Relaxed structures: In0.3125Al0.6875As0.3125P0.6875/AlAs0.8125P0.1875 on In0.125Ga0.875As(001)

Each layer is strained to the substrate's lattice, and an alloy is one quasirandom cell.

Bulk In0.3125Al0.6875As0.3125P0.6875, strained in its (001) plane (11 Al, 5 As, 5 In and 11 P atoms), relaxed in r2SCAN+rVV10:
32
Lattice="8.0681 0 0 0 8.0681 0 0 0 11.1831" pbc="T T T"
Al 3.949 0.018 0.724
Al 3.998 4.025 0.733
In 0.075 8.034 0.747
Al 0.029 4.067 0.769
P 6.042 4.126 1.997
P 2.024 4.042 2.107
As 5.945 7.978 2.136
P 2.122 0 2.245
Al 2.034 2.062 3.487
In 6.043 2.105 3.527
Al 2.04 6.012 3.471
Al 6.034 5.957 3.508
P 0.028 5.949 4.781
P 4.011 5.931 4.802
P 0.12 2.109 4.891
P 3.92 2.116 4.912
Al 0.089 4.055 6.243
Al 3.956 4.057 6.243
In 0.04 8.038 6.276
In 3.999 8.027 6.263
As 6.042 4.124 7.539
P 2.039 4.044 7.662
P 6.046 7.981 7.737
P 2.027 0.006 7.852
Al 2.035 6.012 9.034
In 5.988 2.032 9.113
Al 2.074 2.07 9.077
Al 6.025 6.043 9.065
As 0.014 5.938 10.395
As 0.105 2.127 10.507
As 4.006 6.044 10.492
P 3.916 2.031 10.597

Bulk AlAs0.8125P0.1875, strained in its (001) plane (AlAs0.8125P0.1875), relaxed in r2SCAN+rVV10:
{"group": "Pmm2", "cell": {"a": 8.068, "b": 8.068, "c": 11.096}, "sites": [["Al", "2e", 0.2511, 0, 0.3113], ["Al", "2e", 0.2565, 0, 0.8148], ["Al", "2f", 0.2558, 0.5, 0.8157], ["Al", "2f", 0.2561, 0.5, 0.3145], ["Al", "2g", 0, 0.2504, 0.5645], ["Al", "2g", 0, 0.2508, 0.0634], ["Al", "2h", 0.5, 0.25, 0.0562], ["Al", "2h", 0.5, 0.2554, 0.5595], ["As", "1a", 0, 0, 0.4376], ["As", "1a", 0, 0, 0.9371], ["As", "1b", 0, 0.5, 0.4372], ["As", "1b", 0, 0.5, 0.9371], ["As", "1c", 0.5, 0, 0.4378], ["As", "4i", 0.2528, 0.2509, 0.6887], ["As", "4i", 0.2529, 0.251, 0.1863], ["P", "1c", 0.5, 0, 0.9378], ["P", "1d", 0.5, 0.5, 0.4374], ["P", "1d", 0.5, 0.5, 0.9379]]}

A superlattice of the two layers (41 Al, 26 As, 7 In and 22 P atoms), relaxed in r2SCAN:
96
Lattice="8.0681 0 0 0 8.0681 0 0 0 33.4276" pbc="T T T"
Al 0.019 4.059 0.71
Al 4.016 4.095 0.696
Al 3.976 8.011 0.709
In 0.056 8.052 0.712
P 6.051 4.146 1.974
P 2.022 4.038 2.052
As 5.954 7.959 2.139
P 2.119 8.064 2.199
Al 2.043 2.059 3.448
Al 2.03 6.006 3.435
In 6.037 2.11 3.495
Al 6.047 5.951 3.511
P 0.038 5.946 4.777
P 4.004 5.927 4.778
P 0.123 2.108 4.856
P 3.918 2.115 4.889
Al 0.093 4.046 6.227
Al 3.952 4.054 6.225
In 3.997 8.024 6.249
In 0.042 8.043 6.265
As 6.041 4.119 7.524
P 2.039 4.039 7.649
P 6.045 7.981 7.732
P 2.028 0.006 7.849
Al 2.034 6.005 9.027
In 5.989 2.037 9.115
Al 2.073 2.073 9.077
Al 6.026 6.037 9.059
As 0.017 5.923 10.396
As 0.109 2.14 10.516
As 4.004 6.032 10.49
P 3.912 2.042 10.601
Al 3.941 0.017 11.891
Al 3.995 4.027 11.943
In 0.084 8.03 11.916
Al 0.031 4.071 11.984
P 6.039 4.127 13.218
P 2.025 4.046 13.343
As 5.942 7.977 13.28
P 2.125 8.064 13.424
Al 2.035 2.037 14.697
In 6.044 2.071 14.712
Al 2.047 6.036 14.699
Al 6.025 5.994 14.693
P 0.002 6.042 15.989
P 4.035 6.023 16.047
P 0.109 2.023 16.105
P 3.931 2.037 16.129
Al 4.01 4.048 17.403
Al 0.027 4.063 17.368
Al 0.017 8.037 17.351
Al 4.019 8.05 17.359
As 6.052 8.057 18.748
As 6.059 4.044 18.763
As 2.011 4.064 18.816
As 2.018 8.035 18.786
Al 2.011 2.01 20.163
Al 6.059 2.014 20.151
Al 2.053 6.056 20.238
Al 6.016 6.053 20.192
As 4.038 2.015 21.552
As 8.065 2.014 21.581
P 4.045 6.053 21.567
As 8.057 6.054 21.591
Al 4.038 4.073 22.924
Al 4.039 8.029 22.925
Al 8.064 0 22.995
Al 8.065 4.034 22.992
As 2.041 4.041 24.366
As 6.027 4.039 24.372
As 2.04 8.063 24.364
As 6.028 8.064 24.369
Al 2.067 2.015 25.772
Al 6 2.015 25.772
Al 2.061 6.054 25.782
Al 6.006 6.055 25.782
P 4.036 2.01 27.129
As 8.065 2.016 27.142
P 4.035 6.06 27.135
As 8.066 6.054 27.145
Al 4.038 4.032 28.43
Al 4.035 0.004 28.465
Al 8.061 4.039 28.549
Al 8.065 8.066 28.556
As 2.045 0.003 29.919
As 2.063 4.035 29.877
As 6.002 4.041 29.905
As 6.02 8.064 29.931
Al 2.05 2.039 31.305
Al 6.013 2.029 31.318
Al 2.089 6.034 31.302
Al 5.97 6.042 31.346
As 0.019 5.954 32.61
As 0.003 2.119 32.653
P 4.004 6.055 32.736
As 4.025 2.016 32.777
